Relaxed structures from a DFT study of Te on Si's site at the I3 (T2) stacking fault on (0001) in Si (P63/mmc)

They can include metastable forms, forms that only their symmetry keeps from distorting, and reference structures, such as a clean host or a free molecule. Many lattices were held, and may come from another functional. Learned potentials proposed many of the starting structures, and made any amorphous part.

A periodic cell with the fault and a point defect at one site (239 Si and 1 Te atoms), relaxed in r2SCAN:
240
Lattice="11.487 -6.632 0 0 13.264 0 0 0 31.6319" pbc="T T T"
Si 11.485 -6.632 0.022
Si 5.742 -3.316 0.022
Si 9.571 -3.317 0.021
Si 3.827 0 0.022
Si 7.656 -0.001 0.021
Si 11.485 0 0.022
Si 1.912 3.316 0.022
Si 5.741 3.315 0.021
Si 9.57 3.316 0.021
Si 3.827 6.632 0.021
Si 7.656 6.632 0.021
Si 1.912 9.949 0.021
Si 11.485 -6.632 2.391
Si 5.741 -3.316 2.39
Si 9.571 -3.317 2.389
Si 3.827 0 2.391
Si 7.656 -0.001 2.39
Si 11.485 0 2.39
Si 1.912 3.316 2.391
Si 5.74 3.315 2.39
Si 9.57 3.316 2.39
Si 3.827 6.632 2.39
Si 7.656 6.631 2.39
Si 1.912 9.949 2.39
Si 7.657 -4.421 3.188
Si 11.486 -4.421 3.191
Si 1.913 -1.105 3.191
Si 5.741 -1.105 3.19
Si 9.57 -1.106 3.188
Si 3.827 2.21 3.191
Si 7.655 2.211 3.188
Si 11.486 2.211 3.188
Si 1.913 5.526 3.19
Si 5.742 5.526 3.188
Si 9.571 5.527 3.19
Si 3.826 8.843 3.188
Si 7.657 -4.421 5.556
Si 11.486 -4.421 5.56
Si 1.913 -1.105 5.56
Si 5.742 -1.105 5.559
Si 9.571 -1.106 5.556
Si 3.827 2.211 5.56
Si 7.655 2.211 5.556
Si 11.486 2.212 5.556
Si 1.913 5.527 5.559
Si 5.741 5.526 5.556
Si 9.571 5.527 5.56
Si 3.826 8.844 5.556
Si 11.486 -6.632 6.361
Si 9.571 -3.316 6.358
Si 3.827 0 6.361
Si 7.658 0.001 6.355
Si 11.483 0.001 6.354
Si 1.913 3.316 6.361
Si 5.741 3.316 6.358
Si 9.57 3.315 6.354
Si 3.828 6.634 6.354
Si 7.654 6.632 6.354
Si 1.912 9.949 6.358
Si 5.742 9.946 6.353
Si 9.571 -3.315 8.728
Si 3.829 -0.001 8.731
Si 7.661 0.001 8.721
Si 11.482 0.005 8.72
Si 1.912 3.319 8.731
Si 5.742 3.317 8.728
Si 9.568 3.312 8.721
Si 3.83 6.637 8.721
Si 7.651 6.632 8.721
Si 11.484 6.632 8.731
Si 1.913 9.948 8.728
Si 5.744 9.944 8.72
Si 11.486 -4.42 9.527
Si 1.913 -1.104 9.527
Si 5.75 -1.11 9.512
Si 9.573 -1.104 9.522
Si 3.826 2.211 9.528
Si 7.656 2.21 9.523
Si 11.483 2.213 9.523
Si 1.912 5.537 9.512
Si 5.74 5.528 9.523
Si 9.563 5.523 9.513
Si 3.829 8.845 9.522
Si 7.656 8.841 9.522
Si 11.478 -4.415 11.901
Si 5.762 -1.114 11.879
Si 9.572 -1.1 11.892
Si 3.834 2.216 11.902
Si 7.66 2.211 11.893
Si 11.482 2.21 11.893
Si 1.914 5.55 11.88
Si 5.743 5.531 11.893
Si 9.554 5.518 11.881
Si 3.831 8.842 11.892
Si 7.653 8.841 11.892
Si 1.913 12.15 11.9
Si 3.846 -0.01 12.644
Si 1.912 3.339 12.645
Si 11.471 6.625 12.649
Si 9.562 -3.309 12.688
Si 7.661 0.004 12.689
Si 11.484 0.003 12.688
Si 5.751 3.322 12.689
Si 9.571 3.314 12.688
Si 3.832 6.636 12.689
Si 7.654 6.634 12.688
Si 1.914 9.939 12.688
Si 5.743 9.946 12.688
Si 9.559 -3.306 15.038
Si 4.095 -0.156 14.961
Si 7.68 -0.002 15.04
Si 11.48 0.029 15.037
Si 5.754 3.325 15.04
Si 9.56 3.304 15.037
Si 1.909 3.624 14.963
Si 11.238 6.491 14.971
Si 7.639 6.63 15.037
Si 3.836 6.655 15.04
Si 1.914 9.935 15.038
Si 5.763 9.93 15.037
Si 7.648 -2.204 15.838
Te 1.929 1.115 15.816
Si 9.576 1.114 15.839
Si 7.669 4.43 15.836
Si 1.913 7.729 15.838
Si 5.75 7.739 15.839
Si 11.439 -2.159 15.853
Si 5.805 1.126 15.853
Si 11.475 4.361 15.854
Si 3.875 4.467 15.853
Si 9.512 7.76 15.854
Si 3.848 10.989 15.853
Si 7.655 -2.207 18.206
Si 11.481 -2.191 18.216
Si 5.76 1.109 18.216
Si 9.576 1.111 18.207
Si 3.838 4.437 18.216
Si 7.664 4.427 18.205
Si 11.481 4.41 18.217
Si 1.914 7.736 18.206
Si 5.748 7.74 18.207
Si 9.557 7.741 18.216
Si 3.841 11.042 18.217
Si 1.915 1.109 18.463
Si 5.753 -3.32 19.009
Si 9.569 -3.31 19
Si 3.873 -0.023 19.02
Si 7.668 -0.001 19.005
Si 5.749 3.322 18.999
Si 9.566 3.314 19.009
Si 1.914 3.369 19.02
Si -0.001 6.646 19.009
Si 3.831 6.644 19.006
Si 7.651 6.631 19.009
Si 11.443 6.61 19.02
Si 1.915 9.945 18.999
Si 9.568 -3.313 21.352
Si 3.835 -0.004 21.372
Si 7.66 0 21.357
Si 11.484 0.004 21.359
Si 1.912 3.326 21.372
Si 5.745 3.319 21.352
Si 9.569 3.315 21.359
Si 3.828 6.636 21.357
Si 7.653 6.632 21.359
Si 11.477 6.628 21.372
Si 1.913 9.946 21.352
Si 5.744 9.946 21.359
Si 7.657 -4.422 22.15
Si 11.482 -4.419 22.146
Si 3.83 2.213 22.145
Si 7.656 2.21 22.15
Si 11.484 2.213 22.15
Si 5.74 5.528 22.15
Si 3.828 8.844 22.15
Si 1.912 12.156 22.146
Si 5.752 -1.111 22.156
Si 9.572 -1.104 22.15
Si 1.912 5.54 22.156
Si 9.559 5.521 22.158
Si 7.657 -4.421 24.52
Si 11.485 -4.421 24.518
Si 1.913 -1.105 24.518
Si 5.744 -1.106 24.524
Si 9.571 -1.105 24.52
Si 3.828 2.211 24.517
Si 7.656 2.211 24.52
Si 11.485 2.212 24.52
Si 1.912 5.53 24.524
Si 5.741 5.527 24.52
Si 9.568 5.525 24.525
Si 3.828 8.844 24.52
Si 11.485 -6.632 25.316
Si 9.571 -3.315 25.317
Si 3.827 0.001 25.316
Si 7.657 0.001 25.319
Si 11.484 0.002 25.319
Si 1.913 3.316 25.316
Si 5.742 3.317 25.317
Si 9.57 3.315 25.32
Si 3.828 6.634 25.319
Si 7.655 6.633 25.32
Si 1.913 9.948 25.318
Si 5.742 9.947 25.319
Si 11.486 -6.632 27.685
Si 5.742 -3.316 27.687
Si 9.571 -3.316 27.686
Si 3.827 0.001 27.685
Si 7.657 0 27.687
Si 11.485 0.001 27.687
Si 1.913 3.316 27.685
Si 5.742 3.316 27.686
Si 9.57 3.315 27.688
Si 3.828 6.633 27.687
Si 7.656 6.632 27.688
Si 1.913 9.948 27.686
Si 7.657 -4.421 28.486
Si 11.486 -4.421 28.485
Si 1.913 -1.105 28.485
Si 5.741 -1.105 28.485
Si 9.571 -1.105 28.486
Si 3.827 2.211 28.485
Si 7.656 2.211 28.486
Si 11.486 2.211 28.486
Si 1.913 5.527 28.485
Si 5.742 5.527 28.486
Si 9.571 5.527 28.485
Si 3.827 8.843 28.486
Si 7.656 -4.421 30.855
Si 11.486 -4.422 30.854
Si 1.912 -1.105 30.854
Si 5.741 -1.105 30.854
Si 9.571 -1.105 30.855
Si 3.827 2.211 30.854
Si 7.656 2.211 30.855
Si 11.485 2.211 30.855
Si 1.913 5.527 30.854
Si 5.741 5.526 30.855
Si 9.571 5.527 30.854
Si 3.827 8.843 30.855

A periodic cell with the fault and a point defect at one site (239 Si and 1 Te atoms), relaxed in r2SCAN:
240
Lattice="11.487 -6.632 0 0 13.264 0 0 0 31.6319" pbc="T T T"
Si 5.745 -3.318 0.022
Si 9.574 -3.318 0.023
Si 0.001 -0.002 0.023
Si 3.83 -0.002 0.023
Si 7.659 -0.002 0.022
Si 1.915 3.314 0.023
Si 5.744 3.314 0.022
Si 9.574 3.315 0.023
Si 0.001 6.63 0.022
Si 3.83 6.63 0.022
Si 7.66 6.63 0.023
Si 1.915 9.947 0.023
Si 5.744 -3.317 2.39
Si 9.574 -3.318 2.391
Si 0.001 -0.002 2.392
Si 3.83 -0.002 2.391
Si 7.659 -0.001 2.39
Si 1.915 3.314 2.391
Si 5.744 3.314 2.39
Si 9.573 3.315 2.391
Si 0.001 6.63 2.39
Si 3.83 6.63 2.39
Si 7.659 6.63 2.391
Si 1.916 9.947 2.391
Si 7.659 -4.423 3.188
Si 1.915 -1.107 3.191
Si 5.745 -1.107 3.189
Si 9.573 -1.106 3.189
Si 0.001 2.209 3.191
Si 3.83 2.209 3.188
Si 7.659 2.209 3.189
Si 1.915 5.526 3.189
Si 5.744 5.525 3.189
Si 9.574 5.525 3.191
Si 0.001 8.841 3.188
Si 3.83 8.841 3.189
Si 7.658 -4.422 5.556
Si 1.916 -1.107 5.56
Si 5.746 -1.107 5.557
Si 9.573 -1.105 5.557
Si 0.001 2.21 5.56
Si 3.831 2.21 5.556
Si 7.658 2.209 5.557
Si 1.916 5.527 5.557
Si 5.743 5.525 5.557
Si 9.574 5.525 5.56
Si 0.001 8.84 5.556
Si 3.831 8.84 5.557
Si 5.744 -3.317 6.357
Si 9.571 -3.316 6.354
Si 0.001 -0.001 6.362
Si 3.832 -0.001 6.354
Si 7.659 -0.001 6.358
Si 1.917 3.316 6.354
Si 5.744 3.315 6.357
Si 9.573 3.312 6.354
Si 0.001 6.63 6.357
Si 3.83 6.63 6.358
Si 7.657 6.632 6.354
Si 1.916 9.944 6.354
Si 5.745 -3.318 8.725
Si 9.568 -3.311 8.721
Si 3.838 0 8.721
Si 7.658 -0.001 8.726
Si 1.921 3.32 8.721
Si 5.744 3.314 8.726
Si 9.571 3.306 8.72
Si 0 6.631 8.725
Si 3.829 6.63 8.726
Si 7.65 6.633 8.72
Si 1.918 9.939 8.721
Si 0 13.262 8.734
Si 7.659 -4.423 9.524
Si 1.925 -1.113 9.507
Si 5.747 -1.108 9.525
Si 9.573 -1.103 9.525
Si 0 2.221 9.507
Si 3.83 2.209 9.524
Si 7.656 2.207 9.525
Si 1.915 5.528 9.525
Si 5.741 5.524 9.525
Si 9.562 5.519 9.507
Si 0.001 8.841 9.524
Si 3.833 8.839 9.525
Si 7.651 -4.418 11.895
Si 5.751 -1.107 11.895
Si 9.571 -1.099 11.894
Si 3.838 2.214 11.895
Si 7.654 2.205 11.895
Si 0 2.255 11.876
Si 1.918 5.531 11.895
Si 5.738 5.524 11.895
Si 9.534 5.503 11.875
Si 0.001 8.833 11.895
Si 3.835 8.835 11.894
Si 1.955 12.134 11.876
Si 0.001 -0.001 12.45
Si 5.74 -3.314 12.698
Si 9.561 -3.308 12.688
Si 3.843 0.006 12.687
Si 7.659 0 12.697
Si 1.928 3.323 12.687
Si 5.75 3.318 12.699
Si 9.573 3.301 12.687
Si 0.001 6.625 12.698
Si 3.831 6.63 12.697
Si 7.647 6.638 12.687
Si 1.917 9.932 12.688
Si 5.757 -3.32 15.05
Si 9.56 -3.249 15.035
Si 3.892 -0.017 15.034
Si 7.658 0.001 15.048
Si 9.533 3.274 15.035
Si 1.933 3.377 15.034
Si 0.005 6.642 15.05
Si 3.831 6.63 15.048
Si 7.603 6.616 15.035
Si 1.968 9.901 15.035
Si 5.741 3.312 15.052
Te 11.484 6.628 15.078
Si 7.645 -2.192 15.849
Si 5.767 1.11 15.848
Si 9.57 1.087 15.846
Si 0.007 4.435 15.85
Si 3.846 4.437 15.848
Si 1.926 7.714 15.849
Si 5.729 7.741 15.846
Si 9.3 -5.36 15.938
Si 3.846 -2.214 15.85
Si 2.184 1.259 15.933
Si 7.656 4.418 15.851
Si 0.01 10.732 15.938
Si 3.838 -2.21 18.219
Si 7.661 -2.207 18.214
Si 5.75 1.105 18.215
Si 9.576 1.106 18.214
Si 0.006 4.426 18.219
Si 3.833 4.425 18.215
Si 7.661 4.421 18.22
Si 1.921 7.735 18.214
Si 5.747 7.737 18.214
Si 9.543 -5.505 18.255
Si 1.951 1.125 18.255
Si 0.005 11.014 18.255
Si 5.753 -3.318 19.006
Si 9.574 -3.295 19.021
Si 0.003 0 18.968
Si 3.85 -0.006 19.022
Si 7.662 0.001 19.008
Si 1.921 3.335 19.022
Si 5.744 3.314 19.005
Si 9.562 3.305 19.023
Si 0.005 6.638 19.006
Si 3.833 6.632 19.008
Si 7.645 6.626 19.023
Si 1.935 9.937 19.021
Si 0.001 -0.001 21.34
Si 5.746 -3.317 21.358
Si 9.575 -3.309 21.368
Si 3.837 -0.004 21.369
Si 7.66 0 21.36
Si 1.916 3.322 21.369
Si 5.745 3.315 21.358
Si 9.568 3.312 21.37
Si 0.002 6.632 21.358
Si 3.831 6.631 21.36
Si 7.654 6.628 21.37
Si 1.923 9.944 21.369
Si 1.914 -1.105 22.147
Si 0.002 2.207 22.147
Si 9.576 5.527 22.148
Si 7.66 -4.421 22.153
Si 5.75 -1.109 22.158
Si 9.574 -1.1 22.158
Si 3.832 2.211 22.154
Si 7.655 2.207 22.159
Si 1.917 5.532 22.158
Si 5.74 5.523 22.159
Si 0.002 8.842 22.153
Si 3.836 8.839 22.159
Si 7.66 -4.422 24.523
Si 1.915 -1.105 24.519
Si 5.747 -1.108 24.527
Si 9.575 -1.104 24.527
Si 0.002 2.208 24.519
Si 3.831 2.21 24.524
Si 7.658 2.209 24.527
Si 1.916 5.528 24.527
Si 5.744 5.524 24.527
Si 9.576 5.527 24.519
Si 0.002 8.842 24.523
Si 3.833 8.841 24.527
Si 5.747 -3.318 25.324
Si 9.576 -3.317 25.319
Si 0.002 -0.001 25.32
Si 3.83 -0.002 25.319
Si 7.66 -0.001 25.325
Si 1.915 3.315 25.319
Si 5.744 3.314 25.325
Si 9.574 3.316 25.319
Si 0.002 6.632 25.324
Si 3.831 6.631 25.325
Si 7.66 6.63 25.319
Si 1.917 9.948 25.32
Si 5.746 -3.318 27.692
Si 9.575 -3.318 27.688
Si 0.002 -0.001 27.689
Si 3.83 -0.002 27.688
Si 7.659 -0.001 27.692
Si 1.915 3.314 27.688
Si 5.744 3.314 27.692
Si 9.574 3.315 27.688
Si 0.001 6.631 27.692
Si 3.831 6.631 27.692
Si 7.66 6.631 27.688
Si 1.916 9.947 27.688
Si 7.661 -4.423 28.488
Si 1.916 -1.106 28.488
Si 5.744 -1.106 28.488
Si 9.574 -1.107 28.488
Si 0.002 2.209 28.487
Si 3.83 2.209 28.488
Si 7.66 2.21 28.488
Si 1.916 5.525 28.488
Si 5.746 5.526 28.488
Si 9.574 5.526 28.487
Si 0.002 8.843 28.488
Si 3.83 8.842 28.488
Si 7.66 -4.423 30.856
Si 1.916 -1.107 30.856
Si 5.744 -1.107 30.856
Si 9.574 -1.107 30.856
Si 0.001 2.209 30.856
Si 3.83 2.209 30.856
Si 7.66 2.21 30.856
Si 1.916 5.525 30.856
Si 5.745 5.525 30.856
Si 9.574 5.525 30.856
Si 0.001 8.842 30.856
Si 3.83 8.842 30.856

A periodic cell with the fault and a point defect at one site (239 Si and 1 Te atoms), relaxed in r2SCAN:
240
Lattice="11.487 -6.632 0 0 13.264 0 0 0 31.6319" pbc="T T T"
Si 9.573 -3.319 0.023
Si 3.828 -0.003 0.023
Si 7.657 -0.002 0.019
Si 1.913 3.313 0.023
Si 5.743 3.314 0.019
Si 9.572 3.315 0.023
Si -0.001 6.63 0.019
Si 3.828 6.63 0.019
Si 7.658 6.629 0.023
Si 1.914 9.947 0.023
Si 5.743 9.946 0.019
Si -0.001 13.262 0.023
Si 9.573 -3.319 2.391
Si 3.827 -0.003 2.391
Si 7.657 -0.002 2.387
Si 1.913 3.313 2.391
Si 5.743 3.314 2.386
Si 9.572 3.315 2.391
Si -0.001 6.629 2.386
Si 3.828 6.63 2.387
Si 7.658 6.629 2.391
Si 1.914 9.947 2.391
Si 5.742 9.946 2.386
Si -0.001 13.261 2.392
Si 5.744 -1.108 3.186
Si 9.572 -1.106 3.186
Si 0 2.206 3.194
Si 3.83 2.209 3.185
Si 7.657 2.208 3.186
Si 1.914 5.526 3.186
Si 5.742 5.524 3.186
Si 9.574 5.525 3.194
Si 0 8.839 3.185
Si 3.83 8.84 3.186
Si 7.656 8.841 3.185
Si 1.912 12.157 3.194
Si 5.747 -1.109 5.553
Si 9.571 -1.104 5.554
Si -0.001 2.206 5.565
Si 3.833 2.211 5.552
Si 7.654 2.206 5.554
Si 1.915 5.528 5.553
Si 5.739 5.523 5.554
Si 9.574 5.526 5.565
Si 0 8.836 5.553
Si 3.831 8.838 5.554
Si 7.654 8.843 5.553
Si 1.912 12.157 5.566
Si 9.567 -3.315 6.347
Si 3.834 0 6.346
Si 1.918 3.317 6.346
Si 9.571 3.308 6.347
Si 7.652 6.632 6.347
Si 1.915 9.94 6.348
Si 7.657 -0.002 6.357
Si 5.744 3.315 6.359
Si -0.001 6.627 6.358
Si 3.829 6.629 6.357
Si 5.741 9.946 6.358
Si -0.001 13.261 6.379
Si 9.555 -3.307 8.713
Si 3.844 0.004 8.711
Si 7.656 -0.003 8.726
Si 11.485 -0.01 8.728
Si 1.927 3.324 8.711
Si 5.746 3.316 8.729
Si 9.568 3.295 8.712
Si 3.828 6.629 8.726
Si 7.64 6.636 8.712
Si 1.915 9.925 8.713
Si 5.736 9.948 8.728
Si 0 13.262 8.769
Si 11.484 -4.384 9.485
Si 5.742 -1.107 9.524
Si 9.569 -1.106 9.524
Si 3.829 2.209 9.519
Si 7.657 2.205 9.524
Si 11.483 2.203 9.52
Si 1.914 5.523 9.524
Si 5.74 5.525 9.524
Si 9.538 5.505 9.485
Si 3.828 8.836 9.524
Si 7.651 8.84 9.52
Si 1.947 12.134 9.485
Si 11.478 -4.097 11.8
Si 9.307 5.371 11.806
Si 2.196 11.985 11.8
Si 5.761 -1.112 11.891
Si 9.565 -1.085 11.888
Si 3.834 2.212 11.887
Si 7.643 2.194 11.889
Si 11.482 2.194 11.889
Si 1.919 5.542 11.892
Si 5.724 5.519 11.889
Si 3.845 8.822 11.888
Si 7.643 8.844 11.889
Si 9.52 -3.272 12.703
Te 0.006 0.001 12.654
Si 3.887 0.014 12.703
Si 7.658 0 12.688
Si 11.485 -0.013 12.688
Si 5.748 3.317 12.686
Si 9.557 3.253 12.704
Si 1.957 3.355 12.703
Si 3.831 6.629 12.687
Si 7.597 6.647 12.704
Si 1.929 9.877 12.703
Si 5.733 9.95 12.688
Si 5.75 -3.32 15.04
Si 9.571 -3.303 15.049
Si 3.842 -0.008 15.05
Si 7.658 -0.001 15.039
Si 1.916 3.328 15.05
Si 5.74 3.312 15.039
Si 0.001 6.636 15.04
Si 3.83 6.63 15.039
Si 1.927 9.937 15.049
Si 9.562 3.307 15.05
Si 7.646 6.624 15.05
Si 0.001 -0.001 15.283
Si 3.838 -2.216 15.84
Si 7.654 -2.205 15.842
Si 5.752 1.105 15.841
Si 9.571 1.098 15.841
Si 0.001 4.428 15.84
Si 3.835 4.425 15.841
Si 7.652 4.415 15.841
Si 1.919 7.728 15.842
Si 5.738 7.737 15.841
Si 9.535 -5.505 15.859
Si 1.955 1.127 15.86
Si 0.002 11.007 15.859
Si 9.565 -5.522 18.229
Si 3.83 -2.212 18.213
Si 7.656 -2.209 18.212
Si 1.927 1.11 18.23
Si 5.749 1.105 18.212
Si 9.574 1.101 18.212
Si 0.001 4.42 18.213
Si 3.833 4.422 18.212
Si 7.66 4.42 18.213
Si 1.917 7.732 18.212
Si 5.742 7.738 18.212
Si 0.002 11.041 18.229
Si 5.744 -3.317 19.007
Si 9.571 -3.31 19.011
Si 0.002 -0.001 18.998
Si 3.839 -0.003 19.011
Si 7.66 -0.001 19.007
Si 1.919 3.322 19.011
Si 5.746 3.315 19.006
Si 9.569 3.309 19.011
Si 0.002 6.63 19.007
Si 3.831 6.631 19.007
Si 7.652 6.629 19.011
Si 1.921 9.94 19.011
Si 5.744 -3.317 21.358
Si 9.573 -3.315 21.361
Si 0 -0.001 21.354
Si 3.831 -0.002 21.361
Si 7.658 -0.001 21.358
Si 1.915 3.317 21.361
Si 5.744 3.315 21.357
Si 9.571 3.313 21.361
Si 0.001 6.631 21.358
Si 3.83 6.631 21.358
Si 7.657 6.63 21.361
Si 1.917 9.945 21.361
Si 7.658 -4.422 22.151
Si 1.915 -1.107 22.15
Si 5.745 -1.107 22.154
Si 9.573 -1.105 22.154
Si 0 2.21 22.15
Si 3.83 2.21 22.151
Si 7.657 2.209 22.154
Si 1.915 5.527 22.154
Si 5.743 5.524 22.154
Si 9.573 5.525 22.15
Si 0.001 8.841 22.151
Si 3.831 8.841 22.154
Si 7.658 -4.423 24.522
Si 1.915 -1.106 24.521
Si 5.745 -1.107 24.523
Si 9.573 -1.106 24.523
Si 0 2.209 24.521
Si 3.829 2.209 24.522
Si 7.658 2.209 24.523
Si 1.915 5.526 24.523
Si 5.744 5.525 24.523
Si 9.573 5.526 24.521
Si 0 8.841 24.522
Si 3.83 8.841 24.523
Si 5.744 -3.318 25.321
Si 9.573 -3.317 25.319
Si 0 -0.001 25.32
Si 3.829 -0.002 25.319
Si 7.658 -0.001 25.322
Si 1.915 3.315 25.319
Si 5.743 3.314 25.321
Si 9.573 3.315 25.319
Si 0 6.631 25.321
Si 3.829 6.631 25.322
Si 7.658 6.63 25.319
Si 1.915 9.947 25.319
Si 9.573 -3.318 27.687
Si 3.828 -0.002 27.688
Si 7.658 -0.002 27.689
Si 1.914 3.314 27.687
Si 5.743 3.314 27.689
Si 9.572 3.315 27.688
Si 0 6.631 27.689
Si 3.829 6.63 27.689
Si 7.658 6.63 27.688
Si 1.914 9.947 27.687
Si 5.743 9.946 27.689
Si 0 13.262 27.688
Si 5.743 -1.107 28.486
Si 9.573 -1.107 28.486
Si 0 2.209 28.487
Si 3.828 2.209 28.487
Si 7.658 2.209 28.486
Si 1.914 5.524 28.486
Si 5.744 5.525 28.486
Si 9.573 5.525 28.487
Si 0 8.842 28.487
Si 3.828 8.841 28.486
Si 7.659 8.841 28.487
Si 1.914 12.157 28.487
Si 5.742 -1.107 30.854
Si 9.572 -1.108 30.854
Si 0 2.208 30.855
Si 3.828 2.208 30.855
Si 7.658 2.209 30.854
Si 1.914 5.524 30.854
Si 5.744 5.525 30.854
Si 9.573 5.525 30.855
Si 0 8.841 30.855
Si 3.828 8.841 30.854
Si 7.658 8.84 30.855
Si 1.914 12.157 30.855
